Relaxed surfaces of Li11C24Ga4 (P-3m1)

Miller indices refer to the conventional cell with roughly a = 4.3 Å, c = 25.5 Å. A slab's termination, or an adsorbate's site, needn't be the most stable one. Unless it was free, the lattice is the bulk crystal's, which may come from another functional.

A (0001) slab (24 C, 4 Ga and 11 Li atoms), relaxed in r2SCAN+rVV10 with the first 21 atoms held:
39
Lattice="4.3017 0 0 -2.1508 3.7254 0 0 0 37.4144" pbc="T T F"
Li 0 0 12.463
C 1.434 0.001 14.279
C 2.867 0.001 14.279
C 0.718 1.242 14.279
C 3.584 1.242 14.279
C 1.434 2.483 14.279
C 2.867 2.483 14.279
Li 0 2.484 16.088
C 1.434 0.001 17.896
C 2.868 0.001 17.896
C 0.717 1.241 17.896
C 3.584 1.241 17.896
C 1.435 2.484 17.896
C 2.867 2.484 17.896
Li 0 2.484 19.942
Li 0 0 21.162
Ga 2.151 1.242 21.824
Ga 0 2.484 22.806
Li 0 0 23.665
Li 2.151 1.242 24.524
Li 0 2.484 25.803
C 1.434 0 6.997
C 2.868 0 6.997
C -0.717 1.242 6.997
C 0.717 1.242 6.997
C -1.434 2.483 6.997
C 1.434 2.483 6.997
Li 2.151 1.242 8.831
C -0.716 1.243 10.655
C 0.716 1.243 10.655
C -1.433 2.484 10.655
C 1.433 2.484 10.655
C -0.716 3.725 10.655
C 0.716 3.725 10.655
Li 0 0 26.602
Ga 2.151 1.242 27.402
Ga 0 2.484 28.502
Li 0 0 29.059
Li 2.151 1.242 30.113

A (11-20) slab (120 C, 20 Ga and 55 Li atoms), relaxed in r2SCAN+rVV10 with the first 93 atoms held:
195
Lattice="7.4507 0 0 0 25.3999 0 0 0 26.965" pbc="T T F"
Li 0 0 11.332
Li 2.484 3.625 11.332
Li 2.484 7.479 11.332
Li 0 8.699 11.332
Ga 4.967 9.361 11.332
Ga 2.484 10.343 11.332
Li 0 11.202 11.332
Li 4.967 12.06 11.332
Li 2.484 13.34 11.332
Li 0 14.198 11.332
Ga 4.967 15.057 11.332
Ga 2.484 16.039 11.332
Li 0 16.701 11.332
Li 4.967 17.921 11.332
Li 4.967 21.775 11.332
C 1.242 1.816 12.049
C 3.726 1.816 12.048
C 6.208 1.816 12.048
C 1.241 5.433 12.049
C 3.726 5.433 12.049
C 6.209 5.433 12.048
C 1.242 19.967 12.048
C 3.725 19.967 12.049
C 6.21 19.967 12.049
C 1.242 23.584 12.048
C 3.725 23.584 12.048
C 6.209 23.584 12.049
C 0.001 1.816 12.766
C 2.483 1.816 12.766
C 4.967 1.816 12.765
C 0.001 5.433 12.765
C 2.484 5.433 12.766
C 4.966 5.433 12.765
C -0.001 19.967 12.765
C 2.484 19.967 12.765
C 4.967 19.967 12.766
C -0.001 23.584 12.766
C 2.484 23.584 12.765
C 4.968 23.584 12.766
Li 3.725 0 13.483
Li 6.209 3.625 13.483
Li 6.209 7.479 13.483
Li 3.725 8.699 13.483
Ga 1.242 9.361 13.483
Ga 6.209 10.343 13.483
Li 3.725 11.202 13.483
Li 1.242 12.06 13.483
Li 6.209 13.34 13.483
Li 3.725 14.198 13.483
Ga 1.242 15.057 13.483
Ga 6.209 16.039 13.483
Li 3.725 16.701 13.483
Li 1.242 17.921 13.483
Li 1.242 21.775 13.483
C 0.001 1.816 14.199
C 2.483 1.816 14.199
C 4.967 1.816 14.2
C 0.001 5.433 14.2
C 2.484 5.433 14.199
C 4.966 5.433 14.2
C -0.001 19.967 14.2
C 2.484 19.967 14.2
C 4.967 19.967 14.199
C -0.001 23.584 14.199
C 2.484 23.584 14.2
C 4.968 23.584 14.199
C 1.242 1.816 14.916
C 3.726 1.816 14.917
C 6.208 1.816 14.917
C 1.241 5.433 14.916
C 3.726 5.433 14.916
C 6.209 5.433 14.917
C 1.242 19.967 14.917
C 3.725 19.967 14.916
C 6.21 19.967 14.916
C 1.242 23.584 14.917
C 3.725 23.584 14.917
C 6.209 23.584 14.916
Li 0 0 15.633
Li 2.484 3.625 15.633
Li 2.484 7.479 15.633
Li 0 8.699 15.633
Ga 4.967 9.361 15.633
Ga 2.484 10.343 15.633
Li 0 11.202 15.633
Li 4.967 12.06 15.633
Li 2.484 13.34 15.633
Li 0 14.198 15.633
Ga 4.967 15.057 15.633
Ga 2.484 16.039 15.633
Li 0 16.701 15.633
Li 4.967 17.921 15.633
Li 4.967 21.775 15.633
Li 5.073 0.005 6.559
Li 7.345 0.016 6.559
C 6.207 1.246 7.798
C 6.21 24.177 7.802
C 1.234 0.715 8.169
C 3.733 0.716 8.169
C 1.235 24.7 8.175
C 3.732 24.701 8.172
Li 6.203 5.574 8.251
Li 1.247 19.753 8.257
C 5.002 1.404 8.536
C 7.414 1.408 8.53
C 5.003 24.016 8.532
C 7.418 24.008 8.533
C 2.484 1.306 8.584
C 2.485 24.11 8.596
C 2.487 1.774 9.908
C 4.973 1.757 9.911
C 7.439 1.777 9.903
C 4.98 5.501 9.86
C 2.485 5.557 9.862
C 7.435 5.55 9.862
C 0.015 19.834 9.864
C 4.966 19.83 9.861
C 2.471 19.883 9.86
C -0.001 23.629 9.904
C 2.485 23.614 9.91
C 4.97 23.671 9.91
C 1.237 1.826 10.627
C 3.733 1.813 10.629
C 6.205 1.864 10.615
C 1.237 5.52 10.574
C 3.729 5.484 10.573
C 6.208 5.48 10.601
C 1.243 19.914 10.602
C 3.723 19.91 10.572
C 6.213 19.875 10.575
C 1.242 23.56 10.627
C 3.728 23.587 10.628
C 6.21 23.557 10.614
C 1.238 5.644 16.335
C 3.738 5.642 16.339
C 6.208 5.659 16.332
C 1.243 19.83 16.343
C 3.722 19.84 16.342
C 6.221 19.798 16.338
C 3.727 1.631 16.366
C 1.241 1.673 16.377
C 6.206 1.666 16.375
C 1.245 23.733 16.375
C 6.21 23.72 16.378
C 3.722 23.76 16.368
C 2.492 5.813 17.031
C 4.974 5.842 17.018
C 7.446 5.834 17.003
C 0.012 19.66 17.031
C 2.48 19.721 17.04
C 4.972 19.683 17.031
C 4.966 1.445 17.069
C 2.488 1.469 17.079
C 7.447 1.52 17.1
C 0.005 23.877 17.1
C 2.484 23.944 17.073
C 4.962 23.917 17.08
Ga 6.103 10.187 17.715
Ga 1.258 15.122 17.737
Ga 1.194 10.427 17.833
Ga 6.187 15.474 17.778
Li 6.696 12.806 17.936
Li 3.536 8.893 18.003
Li 2.675 17.299 17.978
Li 1.256 25.397 18.11
Li 3.724 25.396 18.06
Li 6.197 25.394 18.109
C 0.005 6.308 18.368
C 2.498 6.348 18.379
C 4.968 6.384 18.362
C 0.015 19.224 18.409
C 4.978 19.216 18.402
C 2.479 19.326 18.43
Li 2.267 12.78 18.518
C 1.244 6.563 19.048
C 6.22 6.65 19.017
C 3.733 6.741 18.991
Li 0.126 8.293 19.148
C 6.22 18.901 19.056
C 1.256 18.979 19.074
C 3.733 19.011 19.099
Ga 4.588 11.481 19.236
Ga 4.633 14.112 19.213
Li 4.909 17.247 19.521
Li 0.143 17.334 19.485
Ga 2.494 15.276 19.945
Li 5.034 8.022 19.984
Ga 2.399 10.452 20.051
Li 7.404 14.41 20.125
Li 7.3 11.137 20.168
Li 2.423 7.649 20.325
Li 7.4 5.839 20.428
Li 5.086 19.825 20.426
Li 2.448 18.177 20.54
Li 3.005 12.88 21.143

A (01-11) slab (72 C, 12 Ga and 33 Li atoms), relaxed in r2SCAN+rVV10 with the first 44 atoms held:
117
Lattice="4.3017 0 0 -2.1508 25.6716 0 0 0 24.9843" pbc="T T F"
C -0.717 21.017 10.538
C 0.717 21.017 10.538
Li 0 12.165 10.582
C 0.718 2.697 10.716
C 3.584 2.697 10.716
Li 0 9.688 10.946
Ga 2.151 17.13 11.109
C -1.434 24.776 11.242
C 1.434 24.776 11.242
C 1.434 6.457 11.419
C 2.868 6.457 11.419
Li 2.151 14.46 11.501
Li 0 22.986 11.505
C -1.435 21.197 11.768
C 1.435 21.197 11.768
C 1.434 2.877 11.944
C 2.867 2.877 11.944
Ga 2.151 11.495 11.936
Li 0 19.173 12.065
Li 0 1.081 12.208
Li 2.151 8.661 12.351
Ga 0 16.34 12.48
C -0.717 24.957 12.472
C 0.717 24.957 12.472
C 0.716 6.637 12.648
C 3.586 6.637 12.648
Li 2.151 4.848 12.911
Li 0 13.374 12.915
C -0.717 21.377 12.997
C 0.717 21.377 12.997
C 0.717 3.058 13.174
C 3.585 3.058 13.174
Ga 0 10.704 13.307
Li 2.151 18.146 13.47
C -1.433 25.137 13.7
C 1.433 25.137 13.7
Li 2.151 15.669 13.834
C 1.433 6.817 13.878
C 2.868 6.817 13.878
C -1.433 21.557 14.224
C 1.433 21.557 14.224
Li 2.151 12.705 14.268
C 1.433 3.238 14.402
C 2.869 3.238 14.402
Li 0 25.606 6.468
Li 0 12.76 6.585
Li 0 3.718 6.668
Li 2.151 10.123 6.886
C 1.49 1.965 7.13
C 2.812 1.965 7.13
Li 2.151 19.1 7.156
Li 2.151 22.046 7.384
Ga 0 15.224 7.62
C -0.667 23.807 7.696
C 0.667 23.807 7.696
C 0.659 5.548 7.858
C 3.643 5.548 7.858
Li 0 7.719 8.205
Ga 0 10.59 8.246
C -0.697 20.221 8.19
C 0.697 20.221 8.19
C 0.711 2.182 8.315
C 3.591 2.182 8.315
Li 2.151 13.347 8.634
Ga 2.151 16.143 8.702
Li 0 18.09 8.81
C -1.439 24.223 8.829
C 1.439 24.223 8.829
C 1.442 5.909 9.002
C 2.859 5.909 9.002
C -1.427 20.698 9.338
C 1.427 20.698 9.338
C 1.438 2.447 9.51
C 2.864 2.447 9.51
Ga 2.151 10.648 9.549
C -0.716 24.547 10.017
C 0.716 24.547 10.017
Li 0 15.5 10.143
C 0.713 6.212 10.195
C 3.589 6.212 10.195
Ga 0 17.383 14.932
C -0.717 25.237 14.931
C 0.717 25.237 14.931
C 0.715 7.224 15.045
C 3.587 7.224 15.045
C -0.719 21.655 15.444
C 0.719 21.655 15.444
Li 0 14.723 15.497
C 0.726 3.295 15.63
C 3.576 3.295 15.63
Ga 0 11.993 15.61
C 1.429 7.816 16.121
C 2.872 7.816 16.121
Ga 2.151 17.843 16.135
C -1.43 25.234 16.163
C 1.43 25.234 16.163
Li 2.151 10.061 16.34
C -1.422 21.728 16.681
C 1.422 21.728 16.681
Ga 2.151 12.906 16.791
C 1.457 3.2 16.86
C 2.844 3.2 16.86
Li 0 19.656 16.881
C -0.678 8.645 17.004
C 0.678 8.645 17.004
Li 2.151 15.591 17.446
C -0.683 24.993 17.366
C 0.683 24.993 17.366
Li 2.151 23.548 17.742
Li 2.151 1.448 17.758
C -0.705 21.833 17.935
C 0.705 21.833 17.935
Li 0 10.246 18.001
Li 0 13.283 18.15
Li 0 3.634 18.172
Li 0 23.682 18.806
Li 2.151 21.202 19.183

A (10-11) slab (72 C, 12 Ga and 33 Li atoms), relaxed in r2SCAN+rVV10 with the first 43 atoms held:
117
Lattice="4.3017 0 0 2.1508 25.6716 0 0 0 25.0081" pbc="T T F"
Li 4.302 7.525 10.606
Li 2.151 16.83 10.716
C 0.717 0.535 10.837
C 3.585 0.535 10.837
Li 4.302 10.002 10.97
C 3.586 18.854 11.013
C 5.018 18.854 11.013
Li 2.151 2.325 11.099
Li 2.151 20.644 11.275
C 0.716 4.114 11.361
C 3.586 4.114 11.361
Li 4.302 12.966 11.404
C 3.585 22.434 11.537
C 5.018 22.434 11.537
Li 2.151 6.138 11.658
Li 4.302 15.443 11.768
C 1.433 0.355 12.065
C 2.869 0.355 12.065
Ga 2.151 8.972 12.073
C 2.868 18.674 12.242
C 5.735 18.674 12.242
Li 2.151 11.937 12.508
C 1.433 3.934 12.59
C 2.868 3.934 12.59
C 2.867 22.253 12.767
C 5.736 22.253 12.767
Ga 2.151 14.607 12.9
Li 4.302 24.05 13.03
Ga 4.302 7.821 13.16
C 0.717 0.175 13.293
C 3.585 0.175 13.293
C 3.584 18.494 13.469
C 5.019 18.494 13.469
Li 4.302 10.491 13.551
C 0.717 3.754 13.818
C 3.584 3.754 13.818
Ga 4.302 13.456 13.986
C 3.584 22.073 13.995
C 5.019 22.073 13.995
Li 2.151 6.985 14.292
Li 4.302 16.29 14.402
C 3.585 25.666 14.523
C 5.018 25.666 14.523
Li 4.302 19.28 5.942
Li 4.302 2.885 6.764
Li 2.151 25.001 6.766
Li 2.151 9.819 6.999
C 1.484 1.055 7.197
C 2.818 1.055 7.197
Li 4.302 21.481 7.217
Li 4.302 5.983 7.282
C 2.862 19.646 7.34
C 5.741 19.646 7.34
C 1.473 4.47 7.676
C 2.828 4.47 7.676
Li 2.151 14.568 7.668
Li 2.151 17.586 7.946
C 2.814 23.073 7.911
C 5.789 23.073 7.911
C 0.716 0.895 8.392
C 3.585 0.895 8.392
Ga 4.302 9.481 8.441
Li 4.302 12.488 8.541
C 3.568 19.366 8.559
C 5.035 19.366 8.559
C 0.721 4.383 8.887
C 3.581 4.383 8.887
Ga 4.302 15.19 9.113
C 3.59 22.912 9.105
C 5.013 22.912 9.105
Ga 2.151 8.515 9.411
C 1.436 0.704 9.614
C 2.865 0.704 9.614
Li 2.151 11.174 9.746
C 2.872 19.084 9.781
C 5.732 19.084 9.781
C 1.434 4.281 10.128
C 2.868 4.281 10.128
Ga 2.151 14.107 10.305
C 2.866 22.677 10.315
C 5.737 22.677 10.315
C 2.865 18.193 14.664
C 5.739 18.193 14.664
C 1.438 3.759 15.038
C 2.864 3.759 15.038
Li 2.151 9.816 15.032
C 2.867 21.724 15.181
C 5.737 21.724 15.181
Li 2.151 14.996 15.477
Ga 4.302 8.319 15.628
C 2.881 25.319 15.714
C 5.722 25.319 15.714
C 3.586 17.688 15.814
C 5.018 17.688 15.814
C 0.723 3.942 16.266
C 3.579 3.942 16.266
C 3.583 21.267 16.325
C 5.02 21.267 16.325
Ga 2.151 12.479 16.522
Ga 4.302 13.767 16.599
Li 4.302 10.874 16.719
C 1.479 16.845 16.694
C 2.822 16.845 16.694
Li 4.302 5.96 16.934
C 3.605 24.889 16.881
C 4.998 24.889 16.881
Li 2.151 23.179 17.135
Li 2.151 8.206 17.347
C 1.454 4.32 17.417
C 2.848 4.32 17.417
C 2.819 20.659 17.372
C 5.784 20.659 17.372
Li 4.302 19.071 17.708
Li 2.151 15.301 17.927
Li 2.151 25.46 18.181
Li 4.302 4.096 18.948
Ga 2.151 5.654 18.908

A (10-13) slab (96 C, 16 Ga and 44 Li atoms), relaxed in r2SCAN+rVV10 with the first 62 atoms held:
156
Lattice="4.3017 0 0 2.1508 27.7499 0 0 0 27.3725" pbc="T T F"
Li 4.302 1.317 11.168
Ga 4.302 7.568 11.205
Li 2.151 16.904 11.243
C 3.585 23.087 11.251
C 5.018 23.087 11.251
C 2.869 26.911 11.576
C 5.735 26.911 11.576
Li 2.151 11.71 11.671
C 1.435 2.973 11.896
C 2.867 2.973 11.896
Li 4.302 15.287 11.888
Li 2.151 24.749 11.981
Li 2.151 6.461 12.075
C 3.586 18.776 12.066
C 5.018 18.776 12.066
Li 4.302 10.039 12.292
C 2.869 22.587 12.387
C 5.735 22.587 12.387
Li 4.302 4.845 12.72
C 3.585 26.411 12.712
C 5.018 26.411 12.712
Ga 2.151 14.18 12.758
Li 2.151 20.431 12.795
C 0.717 2.472 13.034
C 3.584 2.472 13.034
Li 2.151 8.753 13.083
C 1.434 18.275 13.204
C 2.868 18.275 13.204
Ga 4.302 12.782 13.499
C 3.585 22.087 13.523
C 5.018 22.087 13.523
C 2.867 25.911 13.85
C 5.736 25.911 13.85
Ga 4.302 7.466 13.873
C 1.434 1.973 14.169
C 2.868 1.973 14.169
Li 2.151 11.495 14.29
C 3.584 17.776 14.339
C 5.019 17.776 14.339
Ga 2.151 6.068 14.615
Li 4.302 27.567 14.578
Li 4.302 15.403 14.652
C 2.867 21.587 14.661
C 5.736 21.587 14.661
C 3.584 25.411 14.986
C 5.019 25.411 14.986
Li 4.302 10.209 15.08
C 0.716 1.472 15.306
C 3.586 1.472 15.306
Li 2.151 13.787 15.298
Li 4.302 23.249 15.391
Li 4.302 4.961 15.485
C 1.435 17.276 15.476
C 2.867 17.276 15.476
Li 2.151 8.538 15.702
C 3.584 21.087 15.797
C 5.019 21.087 15.797
Li 2.151 3.344 16.13
C 2.867 24.911 16.122
C 5.736 24.911 16.122
Ga 4.302 12.68 16.168
Li 4.302 18.931 16.205
Li 4.302 20.68 5.807
Li 4.302 5.623 6.095
Li 2.151 2.899 6.653
Li 2.151 12.23 6.719
C 0.665 1.313 7.167
C 3.637 1.313 7.167
Li 4.302 23.144 7.195
Li 4.302 26.118 7.212
C 1.448 4.983 7.359
C 2.854 4.983 7.359
C 3.623 20.951 7.63
C 4.981 20.951 7.63
Li 2.151 15.795 7.716
Ga 4.302 11.442 7.947
Li 4.302 13.956 7.888
C 2.832 24.658 7.904
C 5.771 24.658 7.904
C 1.433 0.658 8.18
C 2.869 0.658 8.18
C 0.732 4.48 8.503
C 3.57 4.48 8.503
C 2.87 20.522 8.767
C 5.734 20.522 8.767
Ga 2.151 10.677 8.882
Li 2.151 18.335 8.852
Li 4.302 9.05 9.031
C 3.578 24.182 9.033
C 5.025 24.182 9.033
Li 2.151 6.329 9.076
C 0.719 0.115 9.293
C 3.583 0.115 9.293
Ga 4.302 16.037 9.364
C 1.433 3.98 9.631
C 2.869 3.98 9.631
C 3.586 19.952 9.863
C 5.017 19.952 9.863
Ga 2.151 14.608 10.089
C 2.868 23.617 10.135
C 5.736 23.617 10.135
C 3.588 27.383 10.435
C 5.015 27.383 10.435
Li 4.302 12.948 10.453
Ga 2.151 8.878 10.618
C 0.716 3.479 10.768
C 3.586 3.479 10.768
C 2.87 19.344 10.956
C 5.733 19.344 10.956
C 1.431 0.904 16.417
C 2.87 0.904 16.417
C 3.586 16.769 16.605
C 5.017 16.769 16.605
Ga 2.151 11.371 16.754
Li 4.302 7.3 16.919
C 2.864 20.616 16.937
C 5.739 20.616 16.937
C 3.585 24.381 17.238
C 5.018 24.381 17.238
Ga 2.151 5.64 17.283
C 0.716 0.296 17.509
C 3.586 0.296 17.509
C 1.433 16.268 17.741
C 2.869 16.268 17.741
Ga 4.302 4.211 18.009
C 3.583 20.133 18.079
C 5.02 20.133 18.079
Li 4.302 11.198 18.341
Li 2.151 13.919 18.297
C 2.874 23.816 18.34
C 5.729 23.816 18.34
Li 2.151 1.913 18.521
Ga 2.151 9.571 18.491
C 3.583 27.477 18.605
C 5.021 27.477 18.605
C 3.57 15.768 18.869
C 5.033 15.768 18.869
C 2.869 19.59 19.193
C 5.734 19.59 19.193
Ga 4.302 8.806 19.425
Li 4.302 6.292 19.485
C 3.621 23.34 19.469
C 4.983 23.34 19.469
Li 2.151 4.453 19.656
C 2.83 27.047 19.743
C 5.774 27.047 19.743
C 1.448 15.265 20.014
C 2.854 15.265 20.014
C 3.637 18.936 20.205
C 4.967 18.936 20.205
Li 2.151 21.88 20.16
Li 2.151 24.854 20.177
Li 2.151 8.018 20.654
Li 2.151 17.349 20.72
Li 4.302 14.625 21.277
Li 2.151 27.318 21.565

A (01-13) slab (96 C, 16 Ga and 44 Li atoms), relaxed in r2SCAN+rVV10 with the first 60 atoms held:
156
Lattice="4.3017 0 0 -2.1508 27.7499 0 0 0 27.4236" pbc="T T F"
C 0.716 5.473 11.301
C 3.586 5.473 11.301
Li 2.151 11.754 11.251
Li 0 14.21 11.527
C 1.434 1.661 11.621
C 2.867 1.661 11.621
C -1.434 25.588 11.947
C 1.434 25.588 11.947
Li 2.151 3.818 12.03
Ga 2.151 16.283 11.972
Li 2.151 9.462 12.259
C -0.717 21.776 12.267
C 0.717 21.776 12.267
Li 0 0 12.353
C 1.433 5.974 12.438
C 2.868 5.974 12.438
Li 0 18.288 12.446
Ga 0 11.467 12.734
Li 0 23.932 12.676
C 0.717 2.162 12.759
C 3.585 2.162 12.759
C -0.717 26.088 13.085
C 0.717 26.088 13.085
Li 2.151 13.54 13.179
C -1.435 22.277 13.404
C 1.435 22.277 13.404
Li 0 15.996 13.454
C 0.717 6.473 13.574
C 3.584 6.473 13.574
Ga 2.151 18.181 13.85
C 1.433 2.662 13.895
C 2.869 2.662 13.895
Li 0 8.846 13.887
Li 0 20.404 14.228
C -1.433 26.588 14.221
C 1.433 26.588 14.221
Ga 2.151 11.069 14.266
C -0.717 22.777 14.542
C 0.717 22.777 14.542
C 1.435 6.974 14.711
C 2.867 6.974 14.711
Li 0 13.254 14.661
Li 2.151 15.711 14.937
C 0.717 3.162 15.031
C 3.585 3.162 15.031
Li 0 5.318 15.44
Ga 0 17.783 15.382
C -0.717 27.088 15.357
C 0.717 27.088 15.357
Li 0 10.963 15.669
C -1.433 23.277 15.677
C 1.433 23.277 15.677
Li 2.151 1.5 15.763
C 0.717 7.474 15.848
C 3.584 7.474 15.848
Li 2.151 19.788 15.856
Ga 2.151 12.968 16.144
Li 2.151 25.433 16.086
C 1.434 3.663 16.169
C 2.867 3.663 16.169
Li 0 20.225 5.758
Li 0 25.454 6.435
Li 0 5.283 6.922
Li 2.151 21.905 6.929
C -0.649 27.563 7.099
C 0.649 27.563 7.099
Li 0 2.504 7.171
Li 2.151 18.961 7.258
C -1.486 24.024 7.304
C 1.486 24.024 7.304
Ga 2.151 7.901 7.386
Li 0 9.754 7.394
Li 2.151 13.661 7.46
C -0.697 20.423 7.532
C 0.697 20.423 7.532
C 1.462 3.976 7.889
C 2.84 3.976 7.889
C 0.71 0.272 8.19
C 3.591 0.272 8.19
Ga 2.151 16.422 8.278
C -0.715 24.314 8.476
C 0.715 24.314 8.476
Ga 0 14.766 8.563
C -1.419 20.651 8.745
C 1.419 20.651 8.745
C 0.728 4.444 9.027
C 3.574 4.444 9.027
Li 0 7.679 8.987
C 1.436 0.726 9.334
C 2.866 0.726 9.334
Ga 2.151 9.637 9.289
Li 0 12.015 9.406
C -1.435 24.71 9.638
C 1.435 24.71 9.638
C -0.717 20.973 9.948
C 0.717 20.973 9.948
Li 2.151 14.505 10.07
Li 2.151 18.57 10.131
C 1.432 4.97 10.155
C 2.869 4.97 10.155
Ga 0 16.634 10.359
C 0.715 1.193 10.476
C 3.587 1.193 10.476
Li 2.151 7.304 10.659
Ga 0 9.632 10.796
C -0.714 25.141 10.793
C 0.714 25.141 10.793
C -1.434 21.353 11.113
C 1.434 21.353 11.113
Li 0 15.303 16.464
C -1.436 27.607 16.488
C 1.436 27.607 16.488
C -0.712 23.777 16.808
C 0.712 23.777 16.808
C 1.439 8.026 16.945
C 2.863 8.026 16.945
Li 2.151 17.528 16.999
C 0.718 4.184 17.299
C 3.584 4.184 17.299
Ga 0 19.767 17.36
Li 2.151 21.916 17.513
C 1.434 0.399 17.61
C 2.868 0.399 17.61
Ga 0 13.029 17.629
C -1.43 24.308 17.944
C 1.43 24.308 17.944
C 0.717 8.63 18.016
C 3.584 8.63 18.016
Li 2.151 14.521 18.11
C 1.434 4.763 18.387
C 2.868 4.763 18.387
Li 0 17.331 18.359
C 0.716 1.004 18.684
C 3.586 1.004 18.684
Ga 2.151 19.517 18.883
C -0.717 24.952 19.002
C 0.717 24.952 19.002
C 1.417 9.281 19.075
C 2.885 9.281 19.075
Li 2.151 11.517 19.057
C 0.674 5.439 19.399
C 3.628 5.439 19.399
Ga 0 14.938 19.364
Li 0 21.354 19.501
C 1.481 1.697 19.676
C 2.821 1.697 19.676
Li 2.151 6.95 19.921
C -1.486 25.723 19.916
C 1.486 25.723 19.916
C -0.696 10.073 20.04
C 0.696 10.073 20.04
Li 0 3.278 20.236
Li 2.151 16.405 20.178
Li 0 18.822 20.439
Li 0 27.313 20.49
Li 2.151 10.637 21.421
